Relaxed structures: F-43m ZnS(100) on P-1 HfZrO4(001) [baddeleyite (001)]

2 cells of ZnS(100) on 1 of HfZrO4(001), with [001] along [100]; the film is strained by −3.3% and −4.7% in the plane and +4.8% along its normal. The learned potential PET-MAD placed the film on the substrate, for up to three pairs of terminations. DFT then relaxed up to 6 Å on each side of the interface, with the rest of the substrate held and the rest of the film rigid, and the same atoms of each slab alone.

The interface (8 Hf, 32 O, 14 S, 14 Zn and 8 Zr atoms), relaxed in r2SCAN+rVV10:
76
Lattice="5.1182 0 0 0.0125 5.1936 0 0 0 53.76" pbc="T T F"
O 2.811 3.72 7.212
O 5.106 1.075 7.555
Zr 1.569 5.01 8.108
Hf 3.939 2.479 8.389
O 0.357 3.677 8.871
O 2.361 1.356 9.278
O 2.75 3.999 9.782
O 4.689 1.725 10.319
Hf 1.266 2.856 10.694
Zr 3.507 0.26 11.075
O 0.067 4.308 11.439
O 1.918 1.36 12.034
O 2.393 3.861 12.344
O 4.216 0.894 13.03
Zr 0.838 4.999 13.305
Hf 3.048 2.41 13.733
O 4.775 3.48 14.01
O 1.483 1.296 14.714
O 1.979 3.943 14.93
O 3.805 1.758 15.633
Hf 0.415 2.828 15.911
Zr 2.624 0.239 16.338
O 4.364 4.344 16.614
O 1.045 1.368 17.326
O 1.555 3.859 17.542
O 3.354 0.883 18.254
Zr 5.094 4.988 18.529
Hf 2.185 2.399 18.957
O 3.913 3.469 19.234
O 0.621 1.284 19.938
O 1.117 3.932 20.154
O 2.943 1.747 20.857
Hf 4.67 2.817 21.134
Zr 1.762 0.228 21.562
O 3.502 4.333 21.838
O 0.201 1.363 22.524
O 0.687 3.865 22.824
O 2.517 0.894 23.451
Zr 4.22 4.973 23.785
Hf 1.328 2.368 24.173
O 3.058 3.464 24.501
O 4.943 1.242 25.082
O 0.265 3.886 25.579
O 2.159 1.621 26.025
Hf 3.771 2.76 26.42
Zr 0.993 0.225 26.823
O 2.707 4.269 27.204
O 4.662 1.381 27.587
Zn 3.566 0.118 28.738
S 0.033 3.89 29.302
S 2.094 1.578 29.405
Zn 3.647 2.711 30.706
Zn 1.05 0.122 30.842
S 4.867 1.43 32.198
S 2.388 4.006 32.178
Zn 3.611 0.121 33.604
Zn 1.072 2.723 33.579
S 2.342 1.423 34.998
S 4.908 4.02 34.998
Zn 1.06 0.125 36.405
Zn 3.625 2.721 36.405
S 4.902 1.423 37.811
S 2.349 4.02 37.811
Zn 3.619 0.125 39.218
Zn 1.066 2.721 39.218
S 2.342 1.423 40.625
S 4.908 4.02 40.625
Zn 1.059 0.125 42.009
Zn 3.625 2.722 42.03
S 4.915 1.413 43.431
S 2.336 4.03 43.432
Zn 3.616 0.128 44.837
Zn 1.064 2.723 44.844
S 2.531 1.609 46.297
S 4.719 3.839 46.294
Zn 1.06 0.128 46.545

The strained slab of F-43m ZnS(100) alone (14 S and 14 Zn atoms), relaxed in r2SCAN+rVV10:
28
Lattice="5.1182 0 0 0.0125 5.1936 0 0 0 30.72" pbc="T T F"
Zn 3.627 0.131 6.626
S 2.163 1.617 6.876
S 5.11 3.841 6.872
Zn 1.073 0.13 8.327
Zn 3.64 2.726 8.319
S 4.902 1.419 9.742
S 2.376 4.035 9.741
Zn 1.08 2.727 11.131
Zn 3.632 0.13 11.152
S 2.355 1.427 12.548
S 4.92 4.024 12.548
Zn 1.072 0.129 13.954
Zn 3.637 2.726 13.954
S 4.914 1.427 15.361
S 2.361 4.024 15.361
Zn 3.631 0.129 16.768
Zn 1.078 2.726 16.768
S 2.355 1.427 18.174
S 4.92 4.024 18.174
Zn 1.071 0.129 19.558
Zn 3.637 2.726 19.579
S 4.927 1.417 20.981
S 2.348 4.035 20.982
Zn 3.628 0.132 22.387
Zn 1.076 2.728 22.394
S 2.543 1.614 23.847
S 4.731 3.844 23.844
Zn 1.072 0.133 24.094

The interface (8 Hf, 32 O, 14 S, 14 Zn and 8 Zr atoms), relaxed in r2SCAN+rVV10:
76
Lattice="5.1182 0 0 0.0125 5.1936 0 0 0 53.76" pbc="T T F"
O 3.239 4.133 7.063
O 0.469 1.612 7.383
Hf 2.005 2.866 7.987
Zr 4.379 0.219 8.191
O 0.769 4.178 8.727
O 2.803 1.336 9.123
O 3.156 3.843 9.645
O 5.11 0.973 10.162
Zr 1.675 5.004 10.556
Hf 3.931 2.415 10.939
O 0.477 3.546 11.303
O 2.356 1.329 11.889
O 2.816 3.974 12.206
O 4.668 1.769 12.877
Hf 1.277 2.839 13.154
Zr 3.487 0.25 13.582
O 0.108 4.355 13.857
O 1.907 1.379 14.57
O 2.418 3.871 14.786
O 4.216 0.894 15.498
Zr 0.838 4.999 15.773
Hf 3.048 2.41 16.201
O 4.775 3.48 16.478
O 1.483 1.296 17.182
O 1.979 3.943 17.398
O 3.805 1.758 18.101
Hf 0.415 2.828 18.378
Zr 2.624 0.239 18.806
O 4.364 4.344 19.081
O 1.045 1.368 19.794
O 1.555 3.859 20.01
O 3.354 0.883 20.722
Zr 5.094 4.988 20.997
Hf 2.185 2.399 21.425
O 3.913 3.469 21.702
O 0.633 1.284 22.377
O 1.104 3.931 22.694
O 2.958 1.72 23.29
Hf 4.652 2.806 23.635
Zr 1.75 0.269 24.037
O 3.494 4.318 24.343
O 0.21 1.34 24.921
O 0.72 3.84 25.485
O 2.61 1.111 25.889
Zr 4.207 5.052 26.21
Hf 1.526 2.46 26.824
O 3.112 3.675 27.139
O 0.181 1.039 27.497
Zn 4.564 0.231 29.103
S 0.576 3.585 29.445
S 2.738 1.34 29.499
Zn 4.198 2.519 30.871
Zn 1.736 5.026 30.9
S 0.367 1.153 32.274
S 2.977 3.774 32.345
Zn 1.652 2.448 33.696
Zn 4.253 5.085 33.728
S 2.946 1.169 35.119
S 0.394 3.766 35.119
Zn 4.229 2.468 36.525
Zn 1.676 5.065 36.525
S 0.387 1.169 37.932
S 2.953 3.766 37.932
Zn 1.67 2.468 39.339
Zn 4.235 5.065 39.339
S 2.946 1.169 40.745
S 0.394 3.766 40.745
Zn 1.676 5.065 42.129
Zn 4.229 2.468 42.15
S 0.4 1.159 43.552
S 2.94 3.777 43.553
Zn 1.668 2.47 44.965
Zn 4.233 5.067 44.958
S 3.135 1.356 46.418
S 0.205 3.586 46.415
Zn 1.676 5.068 46.665

The interface (8 Hf, 32 O, 14 S, 14 Zn and 8 Zr atoms), relaxed in r2SCAN+rVV10:
76
Lattice="5.1182 0 0 0.0125 5.1936 0 0 0 56" pbc="T T F"
O 3.239 4.133 7.438
O 0.469 1.612 7.759
Hf 2.005 2.866 8.362
Zr 4.379 0.219 8.567
O 0.769 4.178 9.102
O 2.803 1.336 9.498
O 3.156 3.843 10.021
O 5.11 0.973 10.538
Zr 1.675 5.004 10.931
Hf 3.931 2.415 11.314
O 0.477 3.546 11.678
O 2.356 1.329 12.265
O 2.816 3.974 12.582
O 4.668 1.769 13.253
Hf 1.277 2.839 13.53
Zr 3.487 0.25 13.958
O 0.108 4.355 14.233
O 1.907 1.379 14.945
O 2.418 3.871 15.161
O 4.216 0.894 15.873
Zr 0.838 4.999 16.148
Hf 3.048 2.41 16.576
O 4.775 3.48 16.854
O 1.483 1.296 17.557
O 1.979 3.943 17.773
O 3.805 1.758 18.477
Hf 0.415 2.828 18.754
Zr 2.624 0.239 19.182
O 4.364 4.344 19.457
O 1.045 1.368 20.169
O 1.555 3.859 20.385
O 3.354 0.883 21.097
Zr 5.094 4.988 21.372
Hf 2.185 2.399 21.8
O 3.913 3.469 22.077
O 0.628 1.281 22.763
O 1.117 3.934 23.019
O 2.931 1.772 23.723
Hf 4.658 2.829 23.989
Zr 1.771 0.229 24.4
O 3.536 4.377 24.674
O 0.238 1.379 25.343
O 0.701 3.878 25.677
O 2.526 0.86 26.363
Zr 4.204 4.958 26.679
Hf 1.394 2.402 26.918
O 3.124 3.425 27.278
O 5.084 1.209 27.939
S 0.632 3.839 28.924
Zn 5.014 1.866 29.75
Zn 2.081 4.335 30.47
S 3.597 3.098 31.48
S 0.917 0.768 31.555
Zn 4.754 4.553 32.869
Zn 2.233 2.005 32.979
S 3.497 0.649 34.328
S 0.92 3.296 34.336
Zn 4.77 1.97 35.735
Zn 2.217 4.567 35.735
S 0.928 0.672 37.142
S 3.494 3.268 37.142
Zn 2.211 1.97 38.549
Zn 4.777 4.567 38.549
S 3.488 0.672 39.956
S 0.935 3.268 39.956
Zn 4.77 1.97 41.362
Zn 2.217 4.567 41.362
S 0.929 0.672 42.757
S 3.495 3.268 42.78
Zn 2.196 1.956 44.172
Zn 4.787 4.585 44.172
S 3.489 0.676 45.594
S 0.934 3.271 45.583
Zn 4.483 2.264 46.937
Zn 2.505 4.283 46.931
S 3.489 3.273 48.571

The strained slab of F-43m ZnS(100) alone (14 S and 14 Zn atoms), relaxed in r2SCAN+rVV10:
28
Lattice="5.1182 0 0 0.0125 5.1936 0 0 0 33.6" pbc="T T F"
S 0.922 3.285 6.761
Zn 5.066 2.273 8.409
Zn 1.919 4.272 8.411
S 0.925 0.678 9.759
S 3.49 3.273 9.773
Zn 2.22 1.959 11.18
Zn 4.758 4.592 11.178
S 3.483 0.678 12.594
S 0.929 3.275 12.573
Zn 4.765 1.977 13.986
Zn 2.212 4.574 13.986
S 0.923 0.678 15.392
S 3.489 3.275 15.392
Zn 2.206 1.977 16.799
Zn 4.771 4.574 16.799
S 3.482 0.678 18.206
S 0.929 3.275 18.206
Zn 4.765 1.977 19.613
Zn 2.212 4.574 19.613
S 0.923 0.678 21.007
S 3.489 3.275 21.03
Zn 2.19 1.962 22.422
Zn 4.782 4.592 22.422
S 3.484 0.682 23.844
S 0.929 3.277 23.833
Zn 4.478 2.271 25.188
Zn 2.5 4.29 25.181
S 3.484 3.279 26.821
